Relaxed point defects in Ga2GeSnTe2 (R3m)

Each is one defect in a periodic cell, named by the atoms that it adds and removes. Nearby atoms may have rearranged, and its site needn't be the most stable one. Unless it was free, the lattice is the bulk crystal's, which may come from another functional.

Te in place of one Ge atom (Ga32Ge15Sn16Te33, charge +2), relaxed in r2SCAN+rVV10:
96
Lattice="8.3526 -4.8224 -11.8655 0 9.6448 -11.8655 8.3526 4.8224 11.8655" pbc="T T T"
Te 8.364 4.804 -19.62
Te 8.344 2.429 -16.162
Te 6.263 6.044 -16.16
Te 10.431 6.043 -16.161
Ga 8.346 4.839 -14.94
Sn 8.354 -2.413 -12.336
Sn 6.276 1.215 -12.336
Sn 10.407 1.22 -12.335
Sn 4.183 4.837 -12.328
Sn 8.339 4.827 -12.326
Sn 12.495 4.841 -12.331
Sn 2.08 8.439 -12.333
Sn 6.255 8.426 -12.329
Sn 10.434 8.422 -12.334
Sn 14.618 8.434 -12.335
Ge 8.344 -0.012 -11.373
Ge 6.255 3.617 -11.374
Ge 10.424 3.621 -11.374
Ge 4.162 7.241 -11.375
Ge 8.343 7.235 -11.375
Ge 12.532 7.244 -11.374
Ga 8.359 -0.004 -8.955
Ga 6.281 3.608 -8.958
Ga 10.427 3.61 -8.957
Ga 4.19 7.215 -8.958
Ga 8.356 7.207 -8.959
Ga 12.526 7.211 -8.957
Ga 4.22 0.004 -8.943
Ga 12.5 0.014 -8.942
Ga 2.127 3.616 -8.946
Ga 14.582 3.619 -8.941
Ga 6.274 10.804 -8.948
Ga 10.45 10.793 -8.945
Te 6.281 -1.226 -7.745
Te 10.44 -1.222 -7.746
Te 4.189 2.399 -7.746
Te 8.354 2.4 -7.742
Te 12.517 2.407 -7.742
Te 2.097 6.017 -7.746
Te 6.27 6.014 -7.747
Te 10.441 6.015 -7.747
Te 14.62 6.021 -7.744
Te 4.181 9.629 -7.749
Te 8.359 9.625 -7.748
Te 12.544 9.624 -7.745
Te 4.174 0.01 -4.3
Te 8.349 0.01 -4.295
Te 12.529 0.007 -4.301
Te 2.082 3.634 -4.304
Te 6.25 3.629 -4.307
Te 10.454 3.623 -4.319
Te 14.62 3.63 -4.305
Te 4.157 7.259 -4.302
Te 8.348 7.259 -4.31
Te 12.535 7.257 -4.3
Te 6.258 10.864 -4.299
Te 10.44 10.864 -4.298
Ga 8.353 2.441 -3.164
Ga 6.258 6.048 -3.163
Ga 10.435 6.039 -3.169
Ga 6.253 -1.192 -3.079
Ga 10.447 -1.192 -3.084
Ga 4.154 2.415 -3.099
Ga 12.546 2.414 -3.104
Ga 2.073 6.039 -3.086
Ga 14.62 6.036 -3.086
Ga 4.169 9.673 -3.081
Ga 8.349 9.678 -3.095
Ga 12.526 9.673 -3.078
Sn 8.364 2.172 -0.552
Sn 10.66 6.138 -0.555
Sn 6.024 6.161 -0.553
Sn 4.154 2.401 -0.488
Sn 12.561 2.39 -0.492
Sn 8.347 9.66 -0.485
Ge 2.079 1.199 0.488
Ge 6.216 1.195 0.501
Ge 10.5 1.191 0.506
Ge 14.634 1.192 0.49
Ge 4.117 4.788 0.507
Te 8.33 4.837 0.506
Ge 12.572 4.773 0.507
Ge 6.259 8.498 0.509
Ge 10.426 8.483 0.503
Ge 8.35 12.058 0.489
Ga 2.096 1.19 2.906
Ga 14.632 1.186 2.908
Ga 8.361 12.036 2.907
Ga 8.359 4.806 3.207
Te 6.221 3.584 4.135
Te 10.496 3.573 4.129
Te 8.351 7.271 4.133
Te 8.353 4.837 7.567
Ga 6.268 3.632 8.783
Ga 10.436 3.632 8.785
Ga 8.352 7.246 8.782

Sn in place of one Ga atom (Ga31Ge16Sn17Te32, charge +1), relaxed in r2SCAN+rVV10:
96
Lattice="8.3526 -4.8224 -11.8655 0 9.6448 -11.8655 8.3526 4.8224 11.8655" pbc="T T T"
Te 8.358 4.809 -19.622
Te 8.358 2.333 -16.213
Te 6.174 6.098 -16.212
Te 10.523 6.088 -16.216
Sn 8.344 4.844 -14.893
Sn 8.347 -2.415 -12.334
Sn 6.264 1.187 -12.332
Sn 10.439 1.182 -12.332
Sn 4.15 4.842 -12.331
Sn 12.549 4.835 -12.335
Sn 2.073 8.444 -12.333
Sn 6.235 8.449 -12.329
Sn 10.457 8.445 -12.334
Sn 14.617 8.443 -12.335
Sn 8.351 4.821 -12.058
Ge 8.35 -0.008 -11.384
Ge 6.195 3.587 -11.363
Ge 10.506 3.58 -11.367
Ge 4.158 7.242 -11.378
Ge 12.534 7.237 -11.383
Ge 8.345 7.305 -11.362
Ga 8.361 -0.019 -8.965
Ga 4.18 7.22 -8.96
Ga 12.54 7.218 -8.965
Ga 6.252 3.596 -8.941
Ga 10.47 3.593 -8.944
Ga 8.361 7.239 -8.937
Te 6.271 -1.222 -7.765
Te 10.45 -1.22 -7.765
Te 8.36 2.399 -7.768
Te 2.092 6.011 -7.763
Te 6.27 6.017 -7.761
Te 10.45 6.014 -7.763
Te 14.625 6.012 -7.765
Te 4.182 9.632 -7.759
Te 12.535 9.631 -7.763
Te 4.172 2.392 -7.745
Te 12.548 2.39 -7.746
Te 8.359 9.644 -7.744
Te 4.163 0.026 -4.304
Te 8.349 0.028 -4.304
Te 12.535 0.025 -4.304
Te 2.092 3.619 -4.307
Te 6.264 3.63 -4.305
Te 10.443 3.632 -4.304
Te 14.609 3.621 -4.305
Te 4.187 7.245 -4.303
Te 8.354 7.246 -4.306
Te 12.52 7.25 -4.3
Te 6.277 10.867 -4.308
Te 10.422 10.87 -4.307
Ga 6.251 -1.13 -3.076
Ga 10.447 -1.139 -3.083
Ga 4.183 2.433 -3.077
Ga 8.354 2.443 -3.08
Ga 12.521 2.431 -3.076
Ga 2.128 6.011 -3.079
Ga 6.278 6.036 -3.082
Ga 10.43 6.037 -3.08
Ga 14.58 6.013 -3.081
Ga 4.223 9.646 -3.082
Ga 8.35 9.65 -3.079
Ga 12.474 9.652 -3.078
Sn 4.171 2.409 -0.461
Sn 8.35 2.411 -0.466
Sn 12.526 2.411 -0.461
Sn 6.266 6.025 -0.468
Sn 10.438 6.026 -0.466
Sn 8.35 9.645 -0.464
Ge 2.082 1.207 0.479
Ge 6.263 1.212 0.483
Ge 10.436 1.208 0.479
Ge 14.612 1.205 0.476
Ge 4.184 4.818 0.483
Ge 8.351 4.82 0.48
Ge 12.521 4.821 0.481
Ge 6.269 8.431 0.481
Ge 10.432 8.432 0.482
Ge 8.345 12.054 0.478
Ga 2.095 1.187 2.897
Ga 6.273 1.191 2.902
Ga 10.448 1.19 2.898
Ga 14.625 1.186 2.894
Ga 4.191 4.804 2.901
Ga 8.362 4.806 2.9
Ga 12.534 4.805 2.9
Ga 6.277 8.419 2.9
Ga 10.446 8.42 2.901
Ga 8.361 12.041 2.896
Te 6.275 3.602 4.109
Te 10.448 3.601 4.105
Te 8.36 7.218 4.109
Te 8.348 4.842 7.561
Ga 6.267 3.635 8.782
Ga 10.429 3.637 8.783
Ga 8.349 7.25 8.783

Te in place of one Sn atom (Ga32Ge16Sn15Te33, charge +2), relaxed in r2SCAN+rVV10:
96
Lattice="8.3526 -4.8224 -11.8655 0 9.6448 -11.8655 8.3526 4.8224 11.8655" pbc="T T T"
Te 8.358 4.805 -19.62
Te 8.351 2.409 -16.132
Te 6.251 6.047 -16.123
Te 10.445 6.044 -16.133
Ga 8.35 4.831 -15.111
Sn 10.427 1.147 -12.369
Sn 6.279 1.162 -12.359
Sn 4.129 4.87 -12.363
Sn 12.571 4.861 -12.368
Sn 6.198 8.447 -12.366
Sn 10.483 8.439 -12.359
Sn 8.345 -2.423 -12.346
Te 8.362 4.809 -12.326
Sn 14.622 8.447 -12.346
Sn 2.061 8.451 -12.347
Ge 8.35 -0.021 -11.372
Ge 6.154 3.569 -11.364
Ge 10.551 3.551 -11.37
Ge 12.545 7.242 -11.37
Ge 4.139 7.251 -11.367
Ge 8.336 7.339 -11.365
Ga 8.36 -0.035 -8.953
Ga 12.559 7.226 -8.951
Ga 6.299 3.623 -8.923
Ga 10.427 3.616 -8.93
Ga 4.16 7.228 -8.948
Ga 8.355 7.173 -8.926
Te 6.267 -1.227 -7.762
Te 10.453 -1.227 -7.762
Te 4.197 2.403 -7.796
Te 8.362 2.393 -7.755
Te 12.527 2.4 -7.799
Te 2.085 6.01 -7.756
Te 10.456 6.013 -7.754
Te 14.634 6.007 -7.758
Te 4.178 9.637 -7.757
Te 8.358 9.605 -7.804
Te 12.539 9.636 -7.76
Te 6.257 6.019 -7.74
Te 4.161 0.01 -4.331
Te 8.348 0.022 -4.318
Te 12.53 0.009 -4.322
Te 2.084 3.622 -4.328
Te 6.26 3.624 -4.32
Te 10.437 3.624 -4.32
Te 14.613 3.627 -4.321
Te 4.186 7.242 -4.319
Te 8.349 7.241 -4.322
Te 12.513 7.246 -4.315
Te 6.268 10.863 -4.33
Te 10.429 10.867 -4.329
Ga 6.254 -1.143 -3.108
Ga 10.437 -1.148 -3.103
Ga 4.175 2.421 -3.105
Ga 8.348 2.436 -3.096
Ga 12.521 2.423 -3.1
Ga 2.126 6.016 -3.111
Ga 6.274 6.029 -3.1
Ga 10.424 6.03 -3.099
Ga 14.571 6.021 -3.102
Ga 4.214 9.64 -3.112
Ga 8.349 9.649 -3.105
Ga 12.479 9.643 -3.106
Sn 4.165 2.4 -0.491
Sn 8.352 2.41 -0.485
Sn 12.529 2.405 -0.486
Sn 6.269 6.022 -0.488
Sn 10.439 6.023 -0.486
Sn 8.353 9.654 -0.491
Ge 2.082 1.209 0.475
Ge 6.269 1.211 0.472
Ge 10.431 1.205 0.468
Ge 14.61 1.206 0.472
Ge 4.192 4.814 0.47
Ge 8.354 4.818 0.462
Ge 12.519 4.82 0.469
Ge 6.275 8.423 0.472
Ge 10.432 8.423 0.476
Ge 8.344 12.052 0.475
Ga 2.085 1.182 2.892
Ga 6.26 1.187 2.889
Ga 10.459 1.187 2.885
Ga 14.633 1.183 2.889
Ga 4.184 4.791 2.888
Ga 8.363 4.798 2.879
Ga 12.539 4.794 2.887
Ga 6.286 8.426 2.891
Ga 10.442 8.428 2.894
Ga 8.36 12.046 2.893
Te 6.276 3.598 4.094
Te 10.448 3.598 4.094
Te 8.363 7.208 4.095
Te 8.344 4.836 7.556
Ga 6.261 3.625 8.769
Ga 10.431 3.628 8.768
Ga 8.347 7.248 8.768

Ga in place of one Sn atom (Ga33Ge16Sn15Te32, charge -1), relaxed in r2SCAN+rVV10:
96
Lattice="8.3526 -4.8224 -11.8655 0 9.6448 -11.8655 8.3526 4.8224 11.8655" pbc="T T T"
Te 8.362 4.807 -19.635
Te 8.342 2.45 -16.128
Te 6.273 6.031 -16.129
Te 10.419 6.036 -16.126
Ga 10.404 1.228 -14.917
Ga 8.344 4.846 -14.753
Sn 8.352 -2.409 -12.326
Sn 6.269 1.246 -12.31
Sn 10.427 1.257 -12.304
Sn 4.219 4.8 -12.306
Ga 8.338 4.831 -12.313
Sn 12.477 4.81 -12.306
Sn 2.097 8.434 -12.324
Sn 6.308 8.413 -12.309
Sn 10.405 8.416 -12.312
Sn 14.615 8.437 -12.327
Ge 8.351 0.002 -11.399
Ge 6.396 3.683 -11.444
Ge 10.294 3.702 -11.444
Ge 8.36 7.085 -11.443
Ge 4.188 7.228 -11.404
Ge 12.524 7.235 -11.402
Ga 8.363 -0.008 -8.982
Ga 6.281 3.603 -9.03
Ga 10.438 3.611 -9.031
Ga 4.2 7.213 -8.988
Ga 8.365 7.207 -9.028
Ga 12.529 7.213 -8.985
Te 6.272 -1.222 -7.769
Te 10.447 -1.222 -7.769
Te 4.193 2.402 -7.781
Te 8.358 2.4 -7.775
Te 12.522 2.407 -7.786
Te 2.101 6.011 -7.773
Te 6.277 6.012 -7.779
Te 10.448 6.015 -7.772
Te 14.625 6.018 -7.771
Te 4.187 9.63 -7.768
Te 8.361 9.62 -7.782
Te 12.538 9.631 -7.769
Te 4.174 0.009 -4.28
Te 8.349 0.014 -4.275
Te 12.528 0.011 -4.282
Te 2.083 3.633 -4.277
Te 6.254 3.633 -4.272
Te 10.44 3.631 -4.275
Te 14.614 3.63 -4.28
Te 8.344 7.247 -4.271
Te 12.531 7.25 -4.274
Te 4.156 7.253 -4.271
Te 6.259 10.864 -4.278
Te 10.438 10.864 -4.277
Ga 6.256 -1.208 -3.058
Ga 10.44 -1.202 -3.061
Ga 4.161 2.42 -3.068
Ga 8.345 2.424 -3.066
Ga 12.531 2.421 -3.069
Ga 10.442 6.05 -3.064
Ga 14.629 6.048 -3.057
Ga 6.241 6.052 -3.061
Ga 4.155 9.678 -3.053
Ga 8.346 9.669 -3.067
Ga 12.535 9.674 -3.053
Sn 4.175 2.414 -0.456
Sn 8.348 2.412 -0.453
Sn 12.523 2.414 -0.456
Sn 10.439 6.029 -0.452
Sn 8.347 9.643 -0.456
Sn 6.255 6.032 -0.448
Ge 2.086 1.202 0.474
Ge 6.261 1.192 0.472
Ge 10.434 1.194 0.477
Ge 14.615 1.206 0.473
Ge 4.154 4.832 0.476
Ge 8.347 4.825 0.479
Ge 12.536 4.831 0.478
Ge 10.448 8.446 0.47
Ge 6.242 8.451 0.473
Ge 8.354 12.058 0.473
Ga 2.103 1.188 2.891
Ga 6.28 1.19 2.888
Ga 10.448 1.19 2.893
Ga 14.627 1.189 2.89
Ga 4.186 4.809 2.891
Ga 8.36 4.807 2.896
Ga 12.536 4.807 2.894
Ga 6.27 8.421 2.889
Ga 10.453 8.416 2.886
Ga 8.367 12.035 2.89
Te 6.27 3.602 4.1
Te 10.446 3.603 4.102
Te 8.358 7.222 4.099
Te 8.354 4.836 7.578
Ga 6.264 3.635 8.793
Ga 10.435 3.633 8.796
Ga 8.347 7.247 8.794
